Relaxed structures: Fm-3m PbF2(111) on P42/nmc HfO2(101)

3 cells of PbF2(111) on 2 of HfO2(101), with [11-2] along [010]; the film is strained by +0.2% and −1.2% in the plane and +0.7% along its normal. The learned potential PET-MAD placed the film on the substrate, for up to three pairs of terminations. DFT then relaxed up to 6 Å on each side of the interface, with the rest of the substrate held and the rest of the film rigid, and the same atoms of each slab alone.

The interface (36 F, 28 Hf, 56 O and 18 Pb atoms), relaxed in r2SCAN+rVV10:
138
Lattice="-7.1284 0 0 -3.5642 -6.265 0 0 0 53.76" pbc="T T F"
O -5.362 -0.582 7.023
O -1.798 -0.582 7.023
O -7.128 -4.027 7.226
O -3.564 -4.027 7.226
Hf -8.917 -4.963 7.857
Hf -5.352 -4.963 7.857
Hf -7.116 -1.741 7.954
Hf -3.552 -1.741 7.954
O -5.343 -2.621 8.538
O -1.778 -2.621 8.538
O -7.134 -6.151 8.783
O -3.57 -6.151 8.783
O -8.915 -4.756 9.925
O -5.35 -4.756 9.925
O -7.126 -2.003 10.188
O -3.562 -2.003 10.188
Hf -7.127 -5.988 10.827
Hf -3.563 -5.988 10.827
Hf -5.347 -2.885 10.783
Hf -1.783 -2.885 10.783
O -5.346 -0.586 11.411
O -1.782 -0.586 11.411
O -7.128 -4.116 11.678
O -3.564 -4.116 11.678
O -5.346 -2.7 12.868
O -1.782 -2.7 12.868
O -7.129 -6.243 13.152
O -3.564 -6.243 13.152
Hf -7.128 -3.965 13.742
Hf -3.564 -3.965 13.742
Hf -5.346 -0.832 13.742
Hf -1.782 -0.832 13.742
O -8.911 -4.819 14.333
O -5.346 -4.819 14.333
O -7.128 -2.097 14.617
O -3.564 -2.097 14.617
O -5.346 -0.672 15.799
O -1.782 -0.672 15.799
O -7.128 -4.215 16.083
O -3.564 -4.215 16.083
Hf -8.911 -5.069 16.674
Hf -5.346 -5.069 16.674
Hf -7.129 -1.937 16.674
Hf -3.564 -1.937 16.674
O -5.346 -2.791 17.264
O -1.782 -2.791 17.264
O -7.128 -0.069 17.549
O -3.564 -0.069 17.549
O -8.911 -4.909 18.73
O -5.346 -4.909 18.73
O -7.128 -2.188 19.014
O -3.564 -2.188 19.014
Hf -7.128 -6.174 19.605
Hf -3.564 -6.174 19.605
Hf -5.346 -3.042 19.605
Hf -1.782 -3.042 19.605
O -5.346 -0.763 20.196
O -1.782 -0.763 20.196
O -7.128 -4.306 20.48
O -3.564 -4.306 20.48
O -1.812 -2.912 21.654
O -5.141 -2.804 21.654
O -0.093 -0.126 21.919
O -3.553 -0.193 22.065
Hf -3.609 -4.116 22.509
Hf -5.466 -0.969 22.522
Hf -7.26 -4.239 22.583
Hf -1.785 -1.087 22.606
O -9.023 -5.09 23.07
O -5.384 -4.801 23.295
O -7.099 -2.328 23.284
O -3.236 -2.416 23.669
O -5.302 -0.991 24.544
O -1.303 -0.651 24.557
O -7.381 -4.389 24.878
O -3.474 -4.529 25.365
Hf -7.205 -2.162 25.38
Hf -5.527 -5.19 25.472
Hf -8.92 -5.595 25.719
Hf -3.623 -2.316 25.663
O -5.492 -3.16 26.02
O -3.426 -0.315 26.243
O -1.753 -2.61 26.379
O -6.512 -0.74 26.771
F -5.021 -5.357 27.496
F -8.362 -4.904 27.627
F -4.152 -2.268 28.002
Pb -6.625 -2.145 28.648
Pb -3.199 -0.166 28.786
Pb -3.219 -4.255 29.026
F -1.927 -2.182 29.676
F -5.678 -0.304 29.713
F -5.507 -4.224 29.835
F -3.124 -4.277 31.414
F -6.74 -2.201 31.507
F -3.197 -0.111 31.463
Pb -5.598 -4.274 32.317
Pb -1.952 -2.166 32.307
Pb -5.545 -0.161 32.342
F -7.938 -4.285 33.181
F -4.374 -2.197 33.181
F -0.81 -0.109 33.181
F -5.542 -4.284 34.882
F -1.978 -2.196 34.882
F -5.542 -0.108 34.882
Pb -7.927 -4.287 35.744
Pb -4.362 -2.199 35.744
Pb -0.798 -0.11 35.744
F -3.186 -4.285 36.607
F -6.75 -2.197 36.607
F -3.186 -0.109 36.607
F -7.918 -4.284 38.307
F -4.354 -2.196 38.307
F -0.789 -0.108 38.307
Pb -3.175 -4.287 39.17
Pb -6.739 -2.199 39.17
Pb -3.175 -0.11 39.17
F -5.562 -4.285 40.033
F -1.998 -2.197 40.033
F -5.562 -0.109 40.033
F -3.166 -4.284 41.733
F -6.73 -2.196 41.733
F -3.166 -0.108 41.733
Pb -5.55 -4.285 42.613
Pb -1.986 -2.197 42.613
Pb -5.55 -0.108 42.613
F -7.93 -4.284 43.543
F -4.365 -2.195 43.543
F -0.801 -0.107 43.543
F -5.539 -4.277 45.083
F -1.975 -2.189 45.083
F -5.539 -0.101 45.083
Pb -7.927 -4.283 46.022
Pb -4.363 -2.195 46.022
Pb -0.799 -0.106 46.022
F -3.18 -4.28 46.714
F -6.744 -2.192 46.714
F -3.18 -0.103 46.714

The strained slab of Fm-3m PbF2(111) alone (36 F and 18 Pb atoms), relaxed in r2SCAN+rVV10:
54
Lattice="-7.1284 0 0 -3.5642 -6.265 0 0 0 32" pbc="T T F"
F -7.931 -4.278 6.789
F -4.367 -2.189 6.788
F -0.803 -0.101 6.788
Pb -3.184 -4.279 7.466
Pb -6.748 -2.19 7.466
Pb -3.184 -0.102 7.466
F -5.566 -4.278 8.387
F -2.002 -2.19 8.387
F -5.566 -0.101 8.387
F -3.171 -4.279 9.915
F -6.735 -2.19 9.915
F -3.17 -0.102 9.915
Pb -5.556 -4.278 10.85
Pb -1.991 -2.19 10.851
Pb -5.555 -0.102 10.85
F -7.94 -4.278 11.72
F -4.376 -2.19 11.72
F -0.812 -0.102 11.72
F -5.544 -4.277 13.421
F -1.98 -2.189 13.421
F -5.544 -0.101 13.421
Pb -7.929 -4.28 14.283
Pb -4.364 -2.191 14.283
Pb -0.8 -0.103 14.283
F -3.188 -4.278 15.146
F -6.752 -2.19 15.146
F -3.188 -0.102 15.146
F -7.92 -4.277 16.846
F -4.356 -2.189 16.846
F -0.792 -0.101 16.846
Pb -3.176 -4.28 17.709
Pb -6.741 -2.191 17.709
Pb -3.176 -0.103 17.709
F -5.564 -4.278 18.572
F -2 -2.19 18.572
F -5.564 -0.102 18.572
F -3.168 -4.277 20.272
F -6.732 -2.189 20.272
F -3.168 -0.101 20.272
Pb -5.552 -4.278 21.152
Pb -1.988 -2.189 21.152
Pb -5.552 -0.101 21.152
F -7.932 -4.277 22.083
F -4.367 -2.188 22.083
F -0.803 -0.1 22.083
F -5.541 -4.27 23.622
F -1.977 -2.182 23.622
F -5.541 -0.093 23.622
Pb -7.929 -4.276 24.561
Pb -4.365 -2.187 24.561
Pb -0.8 -0.099 24.561
F -3.182 -4.273 25.253
F -6.746 -2.184 25.253
F -3.182 -0.096 25.253
